Relaxed structures from a DFT study of SiH(NMe2)3 adsorbed on bare C54-TiSi2(001)

They can include metastable forms and reference structures, such as a clean host or a free molecule. Learned potentials proposed many of the starting structures, and made any amorphous part.

A slab (C6H19N3Si65Ti32), relaxed in r2SCAN+rVV10 with the first 48 atoms held:
125
Lattice="12.5473 0 0 -1.763 12.492 0 0 0 27" pbc="T T F"
Si 4.962 0.254 5
Ti 2.242 0.781 5
Si 12.07 1.307 5
Si 9.447 1.816 5
Ti 6.727 2.342 5
Si 4.008 2.869 5
Si 1.384 3.377 5
Ti 11.212 3.904 5
Si 8.493 4.43 5
Si 5.869 4.939 5
Ti 3.15 5.465 5
Si 0.43 5.992 5
Si 10.354 6.5 5
Ti 7.635 7.027 5
Si 4.915 7.553 5
Si 2.292 8.062 5
Ti -0.428 8.588 5
Si 9.4 9.115 5
Si 6.776 9.623 5
Ti 4.057 10.15 5
Si 1.337 10.676 5
Si -1.286 11.184 5
Ti 8.542 11.711 5
Si 5.822 12.238 5
Ti 0 0 7.127
Si 9.828 0.527 7.127
Si 7.204 1.035 7.127
Ti 4.485 1.562 7.127
Si 1.765 2.088 7.127
Si 11.689 2.596 7.127
Ti 8.97 3.123 7.127
Si 6.25 3.65 7.127
Si 3.627 4.158 7.127
Ti 0.907 4.684 7.127
Si 10.735 5.211 7.127
Si 8.112 5.719 7.127
Ti 5.392 6.246 7.127
Si 2.673 6.773 7.127
Si 0.049 7.281 7.127
Ti 9.877 7.808 7.127
Si 7.157 8.334 7.127
Si 4.534 8.842 7.127
Ti 1.815 9.369 7.127
Si -0.905 9.896 7.127
Si 9.019 10.404 7.127
Ti 6.299 10.931 7.127
Si 3.58 11.457 7.127
Si 0.956 11.965 7.127
Ti 6.276 0 9.249
Ti 2.697 3.121 9.248
Si 9.869 4.206 9.247
Ti -0.879 6.246 9.246
Ti 8.088 9.369 9.247
Si 3.54 0.581 9.293
Si 0.9 1.082 9.263
Si 8.063 2.053 9.267
Si 5.431 2.544 9.293
Si -0.034 3.698 9.309
Ti 7.177 4.688 9.336
Si 4.482 5.175 9.263
Si 1.853 5.664 9.29
Si 8.931 6.825 9.287
Si 6.3 7.316 9.264
Si 0.91 8.298 9.264
Si 10.822 8.789 9.286
Si 5.356 9.949 9.292
Si 2.727 10.438 9.262
Ti 0.031 10.929 9.339
Si 9.885 11.414 9.252
Si 7.244 11.914 9.303
Ti 10.756 1.562 9.36
Ti 3.604 7.807 9.353
Si 11.306 0.007 11.369
Ti 8.616 0.754 11.414
Ti 0.352 2.376 11.443
Si 10.226 3.122 11.357
Si 7.706 3.195 11.381
Ti 5.024 3.856 11.394
Ti 9.335 5.523 11.389
Si 6.657 6.197 11.397
Si 4.146 6.285 11.399
Ti 1.449 6.977 11.387
Ti 5.756 8.632 11.389
Si 3.061 9.328 11.399
Si 0.55 9.41 11.399
Ti 10.419 10.092 11.384
Ti 2.189 11.759 11.388
Si -0.49 12.443 11.362
Si 5.86 1.179 11.47
Si 3.11 1.945 11.476
Si 2.26 4.309 11.459
Si -0.473 5.073 11.473
Si 11.252 7.428 11.469
Si 8.502 8.186 11.468
Si 7.675 10.54 11.475
Si 4.946 11.309 11.468
H -0.022 2.271 13.429
H 8.459 1.498 13.508
H 9.664 0.167 13.814
C 9.159 1.036 14.245
H 8.814 3.666 14.348
H 0.713 4.328 14.26
H -0.626 11.476 14.296
H 1.657 0.665 14.463
Si 11.809 1.902 14.723
N 10.098 2.03 14.707
C -0.699 12.37 14.933
H 8.5 0.678 15.047
H 9.456 10.932 15.01
N 12.233 0.297 15.093
C 9.43 3.242 15.154
C 0.53 4.328 15.335
H 10.161 3.99 15.457
H -0.131 5.177 15.565
C 9.639 11.771 15.699
N -0.041 3.065 15.752
H 1.487 4.502 15.842
H -0.244 12.131 15.903
H 8.769 3.034 16.006
H 8.677 12.18 16.003
H 10.127 11.365 16.593
C -0.241 2.958 17.183
H 11.927 1.966 17.441
H 11.591 3.704 17.558
H 0.705 3.106 17.718

A slab (C6H19N3Si65Ti32), relaxed in r2SCAN+rVV10 with the first 48 atoms held:
125
Lattice="12.5473 0 0 -1.763 12.492 0 0 0 27" pbc="T T F"
Si 4.962 0.254 5
Ti 2.242 0.781 5
Si 12.07 1.307 5
Si 9.447 1.816 5
Ti 6.727 2.342 5
Si 4.008 2.869 5
Si 1.384 3.377 5
Ti 11.212 3.904 5
Si 8.493 4.43 5
Si 5.869 4.939 5
Ti 3.15 5.465 5
Si 0.43 5.992 5
Si 10.354 6.5 5
Ti 7.635 7.027 5
Si 4.915 7.553 5
Si 2.292 8.062 5
Ti -0.428 8.588 5
Si 9.4 9.115 5
Si 6.776 9.623 5
Ti 4.057 10.15 5
Si 1.337 10.676 5
Si -1.286 11.184 5
Ti 8.542 11.711 5
Si 5.822 12.238 5
Ti 0 0 7.127
Si 9.828 0.527 7.127
Si 7.204 1.035 7.127
Ti 4.485 1.562 7.127
Si 1.765 2.088 7.127
Si 11.689 2.596 7.127
Ti 8.97 3.123 7.127
Si 6.25 3.65 7.127
Si 3.627 4.158 7.127
Ti 0.907 4.684 7.127
Si 10.735 5.211 7.127
Si 8.112 5.719 7.127
Ti 5.392 6.246 7.127
Si 2.673 6.773 7.127
Si 0.049 7.281 7.127
Ti 9.877 7.808 7.127
Si 7.157 8.334 7.127
Si 4.534 8.842 7.127
Ti 1.815 9.369 7.127
Si -0.905 9.896 7.127
Si 9.019 10.404 7.127
Ti 6.299 10.931 7.127
Si 3.58 11.457 7.127
Si 0.956 11.965 7.127
Ti 2.708 3.12 9.239
Ti -0.871 6.239 9.241
Ti 8.09 9.366 9.249
Si 9.889 11.404 9.238
Ti 4.511 12.49 9.247
Si 3.53 0.581 9.299
Si 0.895 1.097 9.297
Ti 10.749 1.561 9.338
Si 8.066 2.052 9.265
Si 5.432 2.541 9.29
Si -0.03 3.674 9.342
Si 9.876 4.212 9.252
Ti 7.179 4.684 9.339
Si 4.487 5.178 9.261
Si 1.853 5.665 9.278
Si 8.94 6.816 9.307
Si 6.31 7.312 9.262
Si 0.907 8.31 9.262
Si 10.823 8.79 9.284
Si 5.357 9.948 9.289
Si 2.727 10.44 9.262
Ti 0.029 10.937 9.334
Si 7.243 11.912 9.296
Ti 3.608 7.804 9.355
Si 11.32 0.02 11.318
Si 10.2 3.083 11.331
Ti 8.616 0.742 11.403
Si 7.67 3.165 11.383
Ti 5.021 3.855 11.384
Si 2.246 4.34 11.411
Ti 9.375 5.516 11.434
Si 6.69 6.209 11.397
Si 4.173 6.291 11.405
Ti 1.463 6.989 11.373
Si 11.286 7.468 11.425
Ti 5.759 8.635 11.385
Si 3.064 9.326 11.395
Si 0.556 9.434 11.398
Ti 10.421 10.097 11.386
Ti 2.186 11.756 11.396
Si -0.472 12.432 11.392
Si 5.866 1.165 11.478
Si 3.108 1.95 11.47
Si -0.416 5.065 11.452
Si 8.499 8.202 11.483
Si 7.68 10.556 11.475
Si 4.943 11.303 11.462
Ti 0.322 2.39 11.597
H 10.104 0.718 13.422
H 9.878 6.139 13.49
H 9.008 4.529 13.647
H 8.331 1.002 13.669
N -0.051 2.426 14.085
C 9.334 0.974 14.156
H 2.019 2.873 14.166
H 0.971 4.293 14.215
C 9.567 5.313 14.173
H 11.997 0.357 14.28
H 1.175 0.711 14.267
C 0.205 1.061 14.624
C 1.087 3.269 14.569
N 9.6 2.244 14.773
N 10.73 4.762 14.823
H -0.563 6.461 14.797
H 9.276 0.143 14.874
H 8.879 5.783 14.888
H 7.593 2.838 15.03
Si 11.069 3.095 14.991
C 11.507 5.778 15.512
C 8.493 2.655 15.631
H 0.223 1.069 15.723
H 1.146 3.259 15.666
H -0.263 5.32 16.125
H 8.737 3.571 16.17
H 10.864 6.374 16.173
H 8.258 1.878 16.369
H 11.579 2.964 16.389

A slab (C6H19N3Si65Ti32), relaxed in r2SCAN+rVV10 with the first 48 atoms held:
125
Lattice="12.5473 0 0 -1.763 12.492 0 0 0 27" pbc="T T F"
Si 4.962 0.254 5
Ti 2.242 0.781 5
Si 12.07 1.307 5
Si 9.447 1.816 5
Ti 6.727 2.342 5
Si 4.008 2.869 5
Si 1.384 3.377 5
Ti 11.212 3.904 5
Si 8.493 4.43 5
Si 5.869 4.939 5
Ti 3.15 5.465 5
Si 0.43 5.992 5
Si 10.354 6.5 5
Ti 7.635 7.027 5
Si 4.915 7.553 5
Si 2.292 8.062 5
Ti -0.428 8.588 5
Si 9.4 9.115 5
Si 6.776 9.623 5
Ti 4.057 10.15 5
Si 1.337 10.676 5
Si -1.286 11.184 5
Ti 8.542 11.711 5
Si 5.822 12.238 5
Ti 0 0 7.127
Si 9.828 0.527 7.127
Si 7.204 1.035 7.127
Ti 4.485 1.562 7.127
Si 1.765 2.088 7.127
Si 11.689 2.596 7.127
Ti 8.97 3.123 7.127
Si 6.25 3.65 7.127
Si 3.627 4.158 7.127
Ti 0.907 4.684 7.127
Si 10.735 5.211 7.127
Si 8.112 5.719 7.127
Ti 5.392 6.246 7.127
Si 2.673 6.773 7.127
Si 0.049 7.281 7.127
Ti 9.877 7.808 7.127
Si 7.157 8.334 7.127
Si 4.534 8.842 7.127
Ti 1.815 9.369 7.127
Si -0.905 9.896 7.127
Si 9.019 10.404 7.127
Ti 6.299 10.931 7.127
Si 3.58 11.457 7.127
Si 0.956 11.965 7.127
Ti 6.271 -0.001 9.237
Ti 2.696 3.124 9.248
Ti -0.881 6.247 9.241
Si 3.538 0.58 9.288
Si 0.909 1.067 9.26
Ti 10.761 1.559 9.341
Si 8.067 2.042 9.263
Si 5.429 2.55 9.304
Si -0.039 3.702 9.287
Si 9.865 4.205 9.267
Ti 7.18 4.685 9.345
Si 4.486 5.169 9.273
Si 1.857 5.666 9.289
Si 8.936 6.82 9.307
Si 6.298 7.32 9.255
Ti 3.601 7.808 9.338
Si 0.904 8.301 9.259
Si 10.821 8.79 9.291
Ti 8.089 9.37 9.252
Si 5.356 9.946 9.288
Si 2.724 10.435 9.26
Si 9.871 11.423 9.262
Si 7.239 11.92 9.308
Ti 0.026 10.931 9.35
Si 11.272 0.037 11.392
Ti 8.58 0.734 11.437
Si 5.827 1.168 11.44
Ti 0.358 2.384 11.385
Si 10.241 3.077 11.368
Si 7.709 3.162 11.364
Ti 5.017 3.86 11.441
Si -0.413 5.067 11.443
Ti 9.354 5.509 11.435
Si 6.652 6.221 11.367
Si 4.133 6.313 11.39
Ti 1.463 6.989 11.389
Si 11.267 7.445 11.449
Ti 5.763 8.642 11.392
Si 3.077 9.318 11.395
Si 0.566 9.412 11.393
Ti 10.421 10.102 11.391
Si 4.909 11.285 11.44
Ti 2.17 11.751 11.383
Si -0.521 12.449 11.398
Si 3.104 1.929 11.46
Si 2.254 4.298 11.465
Si 8.503 8.191 11.481
Si 7.68 10.548 11.48
H 4.837 4.548 13.51
H 10.072 5.304 13.51
H 8.12 0.292 13.551
H 5.445 2.833 13.73
H 8.264 5.537 13.707
H 9.291 1.682 13.779
C 5.198 3.775 14.233
C 9.212 5.331 14.221
C 8.594 1 14.276
H 6.031 0.295 14.807
H 11.155 3.5 14.765
H 5.9 6.344 14.805
H 9.177 0.347 14.943
H 4.323 3.591 14.873
N 9.138 4.085 14.932
N 6.334 4.286 14.947
H 9.432 6.195 14.865
N 7.561 1.733 14.955
Si 7.681 3.362 15.479
C 10.4 3.696 15.537
C 6.565 0.873 15.572
C 6.085 5.576 15.568
H 5.83 1.47 16.117
H 10.275 2.784 16.125
H 10.793 4.475 16.204
H 5.214 5.545 16.236
H 6.949 5.889 16.157
H 7.018 0.167 16.281
H 7.686 3.371 16.977

A slab (C6H19N3Si65Ti32), relaxed in r2SCAN+rVV10 with the first 48 atoms held:
125
Lattice="12.5473 0 0 -1.763 12.492 0 0 0 27" pbc="T T F"
Si 4.962 0.254 5
Ti 2.242 0.781 5
Si 12.07 1.307 5
Si 9.447 1.816 5
Ti 6.727 2.342 5
Si 4.008 2.869 5
Si 1.384 3.377 5
Ti 11.212 3.904 5
Si 8.493 4.43 5
Si 5.869 4.939 5
Ti 3.15 5.465 5
Si 0.43 5.992 5
Si 10.354 6.5 5
Ti 7.635 7.027 5
Si 4.915 7.553 5
Si 2.292 8.062 5
Ti -0.428 8.588 5
Si 9.4 9.115 5
Si 6.776 9.623 5
Ti 4.057 10.15 5
Si 1.337 10.676 5
Si -1.286 11.184 5
Ti 8.542 11.711 5
Si 5.822 12.238 5
Ti 0 0 7.127
Si 9.828 0.527 7.127
Si 7.204 1.035 7.127
Ti 4.485 1.562 7.127
Si 1.765 2.088 7.127
Si 11.689 2.596 7.127
Ti 8.97 3.123 7.127
Si 6.25 3.65 7.127
Si 3.627 4.158 7.127
Ti 0.907 4.684 7.127
Si 10.735 5.211 7.127
Si 8.112 5.719 7.127
Ti 5.392 6.246 7.127
Si 2.673 6.773 7.127
Si 0.049 7.281 7.127
Ti 9.877 7.808 7.127
Si 7.157 8.334 7.127
Si 4.534 8.842 7.127
Ti 1.815 9.369 7.127
Si -0.905 9.896 7.127
Si 9.019 10.404 7.127
Ti 6.299 10.931 7.127
Si 3.58 11.457 7.127
Si 0.956 11.965 7.127
Si 9.85 4.234 9.225
Ti -0.875 6.244 9.237
Ti 8.08 9.367 9.244
Si 9.891 11.395 9.233
Ti 6.267 0 9.251
Si 3.535 0.578 9.295
Si 0.917 1.056 9.282
Ti 10.767 1.559 9.336
Si 8.079 2.033 9.277
Si 5.435 2.538 9.298
Ti 2.698 3.12 9.253
Si -0.035 3.696 9.306
Ti 7.171 4.692 9.325
Si 4.48 5.173 9.267
Si 1.855 5.664 9.285
Si 8.932 6.824 9.293
Si 6.301 7.311 9.265
Si 0.906 8.3 9.26
Si 10.824 8.786 9.283
Si 5.354 9.958 9.292
Si 2.727 10.442 9.264
Ti 0.032 10.927 9.34
Si 7.233 11.939 9.347
Ti 3.603 7.807 9.361
Si 10.22 3.126 11.277
Si 7.661 3.199 11.338
Si 9.523 12.481 11.312
Ti 0.307 2.354 11.425
Ti 4.998 3.841 11.395
Ti 9.345 5.515 11.408
Si 6.662 6.197 11.404
Si 4.152 6.28 11.406
Ti 1.45 6.979 11.376
Si 11.259 7.436 11.447
Ti 5.765 8.641 11.379
Si 3.058 9.335 11.402
Si 0.551 9.412 11.398
Ti 10.414 10.084 11.382
Ti 2.191 11.761 11.395
Si -0.501 12.403 11.42
Si 5.876 1.174 11.48
Si 3.048 1.941 11.493
Si 2.221 4.295 11.476
Si -0.453 5.06 11.45
Si 8.508 8.165 11.456
Si 7.679 10.525 11.466
Si 5.026 11.335 11.48
Ti 8.681 0.82 11.567
H 11.788 1.858 13.289
H 9.809 5.51 13.691
H 8.583 4.194 13.76
N 9.272 1.159 13.937
H 8.689 11.873 14.089
H 7.68 2.563 14.175
H 6.943 11.626 14.16
Si 10.748 2.143 14.348
C 9.378 4.688 14.312
H 7.265 0.894 14.519
C 7.757 12.28 14.478
H 0.373 0.377 14.569
C 8.047 1.647 14.628
H -0.65 5.296 14.579
N 10.428 3.785 14.713
H 8.934 5.193 15.179
C 11.541 4.544 15.292
H -0.176 3.886 15.545
C 0.057 0.505 15.607
H 7.802 12.291 15.573
N 11.565 1.51 15.709
H 8.228 1.814 15.698
H 10.501 12.02 15.98
H 0.936 0.799 16.193
H 11.212 5.057 16.204
C 11.145 1.76 17.072
H 10.39 2.547 17.099
H 10.723 0.86 17.542
H 11.995 2.084 17.686

A slab (C6H19N3Si65Ti32), relaxed in rev-vdW-DF2 with the first 48 atoms held:
125
Lattice="12.6175 0 0 -1.7729 12.5619 0 0 0 27.1512" pbc="T T F"
Si 4.99 0.255 5.028
Ti 2.255 0.785 5.028
Si 12.138 1.314 5.028
Si 9.5 1.826 5.028
Ti 6.765 2.355 5.028
Si 4.03 2.885 5.028
Si 1.392 3.396 5.028
Ti 11.275 3.926 5.028
Si 8.541 4.455 5.028
Si 5.902 4.967 5.028
Ti 3.168 5.496 5.028
Si 0.432 6.026 5.028
Si 10.412 6.536 5.028
Ti 7.678 7.066 5.028
Si 4.942 7.595 5.028
Si 2.305 8.107 5.028
Ti -0.43 8.636 5.028
Si 9.453 9.166 5.028
Si 6.814 9.677 5.028
Ti 4.08 10.207 5.028
Si 1.344 10.736 5.028
Si -1.293 11.247 5.028
Ti 8.59 11.777 5.028
Si 5.855 12.306 5.028
Ti 0 0 7.167
Si 9.883 0.53 7.167
Si 7.244 1.041 7.167
Ti 4.51 1.571 7.167
Si 1.775 2.1 7.167
Si 11.755 2.611 7.167
Ti 9.02 3.141 7.167
Si 6.285 3.67 7.167
Si 3.647 4.181 7.167
Ti 0.912 4.71 7.167
Si 10.795 5.24 7.167
Si 8.157 5.751 7.167
Ti 5.422 6.281 7.167
Si 2.688 6.811 7.167
Si 0.049 7.322 7.167
Ti 9.932 7.852 7.167
Si 7.197 8.381 7.167
Si 4.559 8.892 7.167
Ti 1.825 9.421 7.167
Si -0.91 9.951 7.167
Si 9.069 10.462 7.167
Ti 6.334 10.992 7.167
Si 3.6 11.521 7.167
Si 0.961 12.032 7.167
Ti 6.311 0.001 9.302
Si 3.567 0.581 9.342
Si 0.902 1.082 9.316
Si 8.112 2.071 9.319
Si 5.454 2.561 9.343
Ti 2.712 3.138 9.301
Si 9.919 4.223 9.301
Si 4.51 5.21 9.316
Si 1.856 5.699 9.339
Ti -0.885 6.281 9.297
Si 8.987 6.862 9.336
Si 6.331 7.352 9.316
Si 0.918 8.351 9.317
Si 10.876 8.84 9.336
Ti 8.133 9.422 9.3
Si 5.392 10.001 9.341
Si 2.739 10.49 9.315
Si 9.945 11.484 9.305
Ti 10.816 1.571 9.405
Si -0.027 3.717 9.358
Ti 7.216 4.715 9.38
Ti 3.624 7.851 9.398
Ti 0.032 10.989 9.383
Si 7.278 11.983 9.351
Si 11.365 0.023 11.436
Si 10.286 3.125 11.425
Si 7.738 3.232 11.448
Ti 5.043 3.884 11.447
Ti 9.391 5.548 11.443
Ti 1.448 7.023 11.44
Ti 5.796 8.675 11.444
Ti 10.473 10.155 11.437
Ti 2.21 11.819 11.441
Si -0.485 12.495 11.427
Ti 8.657 0.764 11.461
Si 5.878 1.195 11.534
Si 3.143 1.945 11.54
Ti 0.36 2.383 11.492
Si 2.256 4.34 11.524
Si -0.465 5.093 11.535
Si 6.698 6.214 11.463
Si 4.16 6.337 11.466
Si 11.299 7.476 11.533
Si 8.566 8.226 11.533
Si 3.084 9.362 11.465
Si 0.547 9.482 11.466
Si 7.704 10.607 11.54
Si 4.992 11.362 11.531
H -0.046 2.278 13.477
H 8.488 1.509 13.554
H 9.715 0.177 13.856
C 9.199 1.046 14.294
H 0.642 4.368 14.292
H 8.858 3.705 14.411
H -0.643 11.547 14.368
H 1.647 0.683 14.525
Si 11.856 1.917 14.784
N 10.133 2.046 14.763
C -0.72 12.451 15.004
H 8.537 0.675 15.102
H 9.517 10.987 15.127
N 12.286 0.305 15.165
C 9.462 3.257 15.223
C 0.501 4.359 15.383
H 10.197 4 15.558
H -0.154 5.215 15.646
N -0.054 3.089 15.814
C 9.684 11.856 15.796
H 1.486 4.533 15.854
H -0.257 12.219 15.983
H 8.78 3.034 16.066
H 8.708 12.266 16.08
H 10.17 11.478 16.715
C -0.198 2.964 17.255
H 12.053 1.961 17.52
H 11.711 3.709 17.67
H 0.775 3.114 17.759

A slab (C6H19N3Si65Ti32), relaxed in vdW-DF2 with the first 48 atoms held:
125
Lattice="12.8861 0 0 -1.8106 12.8293 0 0 0 27.729" pbc="T T F"
Si 5.096 0.261 5.135
Ti 2.303 0.802 5.135
Si 12.396 1.342 5.135
Si 9.702 1.865 5.135
Ti 6.909 2.405 5.135
Si 4.116 2.946 5.135
Si 1.421 3.468 5.135
Ti 11.515 4.009 5.135
Si 8.722 4.55 5.135
Si 6.028 5.072 5.135
Ti 3.235 5.613 5.135
Si 0.442 6.154 5.135
Si 10.634 6.676 5.135
Ti 7.841 7.217 5.135
Si 5.048 7.757 5.135
Si 2.354 8.28 5.135
Ti -0.44 8.82 5.135
Si 9.654 9.361 5.135
Si 6.959 9.883 5.135
Ti 4.166 10.424 5.135
Si 1.373 10.964 5.135
Si -1.321 11.486 5.135
Ti 8.773 12.027 5.135
Si 5.979 12.568 5.135
Ti 0 0 7.319
Si 10.093 0.541 7.319
Si 7.399 1.063 7.319
Ti 4.606 1.604 7.319
Si 1.813 2.144 7.319
Si 12.005 2.666 7.319
Ti 9.212 3.207 7.319
Si 6.419 3.749 7.319
Si 3.725 4.27 7.319
Ti 0.931 4.811 7.319
Si 11.025 5.352 7.319
Si 8.331 5.873 7.319
Ti 5.538 6.415 7.319
Si 2.745 6.956 7.319
Si 0.05 7.478 7.319
Ti 10.144 8.019 7.319
Si 7.35 8.559 7.319
Si 4.656 9.081 7.319
Ti 1.864 9.622 7.319
Si -0.929 10.163 7.319
Si 9.262 10.685 7.319
Ti 6.469 11.226 7.319
Si 3.677 11.766 7.319
Si 0.982 12.288 7.319
Si 8.345 2.103 9.434
Si 1.001 8.508 9.437
Si 3.788 0.504 9.474
Si 0.809 1.132 9.477
Si 5.455 2.707 9.501
Si -0.066 3.791 9.544
Si 10.175 4.244 9.515
Ti 7.392 4.804 9.521
Si 4.631 5.407 9.54
Si 1.932 5.77 9.474
Si 9.329 6.925 9.468
Si 6.355 7.538 9.46
Si 10.997 9.104 9.493
Si 5.453 10.235 9.518
Si 2.833 10.64 9.522
Ti 0.048 11.209 9.521
Si 10.187 11.786 9.527
Si 7.446 12.198 9.473
Ti 6.452 0.027 9.577
Ti 11.017 1.614 9.6
Ti 2.782 3.166 9.581
Ti -0.888 6.426 9.565
Ti 3.676 8.029 9.588
Ti 8.313 9.581 9.582
Si 2.169 0.506 11.36
Si 7.689 6.918 11.373
Si 7.189 2.82 11.475
Si -0.098 9.261 11.5
Ti 8.841 0.757 11.567
Ti 4.922 4.007 11.627
Ti 9.916 5.715 11.627
Ti 1.49 7.145 11.556
Ti 5.952 8.892 11.627
Ti 10.464 10.35 11.62
Ti 2.568 12.077 11.626
Si 11.779 0.1 11.677
Ti 0.381 2.433 11.732
Si 9.856 3.151 11.716
Si 2.179 4.666 11.707
Si -0.303 4.963 11.739
Si 4.502 6.608 11.723
Si 7.781 11.117 11.683
Si 2.531 9.508 11.752
Si 5.293 11.395 11.78
Si 6.346 0.694 12.497
Si 2.947 2.568 12.475
Si -0.974 7.133 12.504
Si 8.434 8.978 12.536
H -0.062 2.194 13.769
H 9.272 1.385 14.151
H -0.295 11.859 14.369
H 10.388 0.06 14.556
H 0.207 4.558 14.643
H 2.117 0.666 14.698
C 9.874 0.931 14.96
C -0.242 12.656 15.127
Si 12.535 1.838 15.236
H 9.626 3.649 15.249
N 10.826 1.899 15.521
H 1.738 4.706 15.518
H 10.309 11.184 15.543
N 0.226 0.249 15.56
C 0.68 4.429 15.616
H 9.164 0.591 15.725
C 10.156 3.105 16.044
H 0.335 12.273 15.979
N 0.54 3.042 16.083
C 10.563 12.001 16.236
H 0.209 5.136 16.314
H 10.883 3.777 16.499
H 9.643 12.38 16.677
H 9.421 2.825 16.808
H 11.174 11.574 17.041
C 1.142 2.808 17.404
H 2.207 3.075 17.394
H 1.054 1.758 17.68
H 0.653 3.413 18.181

A slab (C6H19N3Si65Ti32), relaxed in optB88-vdW with the first 48 atoms held:
125
Lattice="12.6778 0 0 -1.7814 12.6219 0 0 0 27.2808" pbc="T T F"
Si 5.014 0.257 5.052
Ti 2.265 0.789 5.052
Si 12.195 1.321 5.052
Si 9.545 1.835 5.052
Ti 6.797 2.366 5.052
Si 4.05 2.899 5.052
Si 1.398 3.412 5.052
Ti 11.329 3.945 5.052
Si 8.581 4.476 5.052
Si 5.93 4.99 5.052
Ti 3.183 5.522 5.052
Si 0.434 6.054 5.052
Si 10.462 6.568 5.052
Ti 7.714 7.1 5.052
Si 4.966 7.632 5.052
Si 2.316 8.146 5.052
Ti -0.433 8.677 5.052
Si 9.498 9.21 5.052
Si 6.847 9.723 5.052
Ti 4.099 10.256 5.052
Si 1.351 10.787 5.052
Si -1.299 11.3 5.052
Ti 8.631 11.833 5.052
Si 5.883 12.365 5.052
Ti 0 0 7.201
Si 9.93 0.532 7.201
Si 7.279 1.046 7.201
Ti 4.532 1.578 7.201
Si 1.783 2.11 7.201
Si 11.811 2.623 7.201
Ti 9.063 3.156 7.201
Si 6.315 3.688 7.201
Si 3.665 4.201 7.201
Ti 0.916 4.733 7.201
Si 10.847 5.265 7.201
Si 8.196 5.779 7.201
Ti 5.448 6.311 7.201
Si 2.701 6.843 7.201
Si 0.049 7.357 7.201
Ti 9.98 7.889 7.201
Si 7.231 8.421 7.201
Si 4.581 8.934 7.201
Ti 1.834 9.466 7.201
Si -0.914 9.999 7.201
Si 9.113 10.512 7.201
Ti 6.364 11.045 7.201
Si 3.617 11.576 7.201
Si 0.966 12.089 7.201
Ti 2.728 3.156 9.338
Si 9.964 4.246 9.343
Ti -0.89 6.308 9.334
Ti 8.174 9.471 9.338
Si 9.997 11.535 9.348
Ti 4.559 12.618 9.341
Si 3.59 0.59 9.389
Si 0.9 1.087 9.354
Si 8.156 2.082 9.358
Si 5.479 2.567 9.39
Si -0.028 3.74 9.387
Ti 7.253 4.737 9.423
Si 4.538 5.231 9.36
Si 1.868 5.716 9.367
Si 9.034 6.9 9.382
Si 6.356 7.386 9.353
Si 0.929 8.393 9.355
Si 10.923 8.879 9.381
Si 5.413 10.058 9.368
Si 2.746 10.544 9.359
Ti 0.031 11.041 9.422
Si 7.316 12.033 9.379
Ti 10.868 1.578 9.461
Ti 3.641 7.888 9.457
Si 11.477 0.009 11.491
Ti 8.729 0.765 11.483
Ti 0.338 2.395 11.522
Si 7.746 3.207 11.499
Si 10.289 3.154 11.479
Ti 5.064 3.884 11.484
Ti 9.448 5.593 11.478
Si 4.235 6.345 11.524
Si 6.77 6.288 11.512
Ti 1.484 7.052 11.46
Ti 5.792 8.719 11.462
Si 3.04 9.426 11.522
Si 0.506 9.486 11.517
Ti 10.511 10.184 11.475
Ti 2.232 11.894 11.478
Si -0.443 12.592 11.471
Si 2.245 4.39 11.566
Si -0.439 5.087 11.569
Si 11.422 7.426 11.64
Si 8.536 8.353 11.642
Si 7.708 10.691 11.58
Si 5.05 11.389 11.577
Si 5.981 1.1 11.65
Si 3.094 2.053 11.652
H -0.019 2.309 13.521
H 8.659 1.464 13.642
H 9.881 0.161 13.99
H 0.655 4.428 14.308
C 9.355 1.028 14.405
H -0.507 11.684 14.424
H 8.972 3.681 14.507
H 1.757 0.767 14.575
Si 12.001 1.948 14.851
N 10.278 2.047 14.867
C -0.593 12.585 15.058
N 12.473 0.351 15.239
H 8.689 0.674 15.211
H 9.723 11.078 15.208
C 9.59 3.256 15.317
C 0.555 4.42 15.399
H 10.313 4.013 15.633
H -0.103 5.261 15.685
H 1.551 4.61 15.832
N 0.037 3.139 15.853
C 9.892 11.94 15.88
H -0.115 12.364 16.028
H 8.923 3.032 16.167
H 8.919 12.332 16.188
H 10.403 11.564 16.781
C -0.051 3.015 17.3
H 12.292 2.007 17.577
H 11.919 3.743 17.737
H 0.933 3.186 17.765

The free adsorbate (C6H19N3Si), relaxed in optB88-vdW:
29
C6H19N3Si
Si -0.464 -0.488 -0.136
H -1.54 -1.49 -0.392
C 0.443 -1.199 -2.642
N 0.781 -0.798 -1.286
C 2.161 -0.366 -1.142
H 0.559 -0.368 -3.361
H -0.596 -1.544 -2.69
H 1.091 -2.024 -2.98
H 2.351 -0.045 -0.113
H 2.401 0.475 -1.817
H 2.858 -1.187 -1.383
C 1.089 -1.762 1.789
N 0.289 -0.605 1.415
C -0.131 0.187 2.558
H 1.361 -2.34 0.9
H 0.544 -2.431 2.48
H 2.019 -1.453 2.295
H -0.728 -0.404 3.276
H -0.737 1.037 2.23
H 0.743 0.58 3.104
C -0.503 2.273 -0.424
N -1.255 1.035 -0.304
C -2.67 1.231 -0.047
H 0.545 2.061 -0.665
H -0.522 2.869 0.508
H -0.914 2.906 -1.227
H -3.135 1.834 -0.844
H -3.185 0.264 -0.009
H -2.856 1.752 0.91
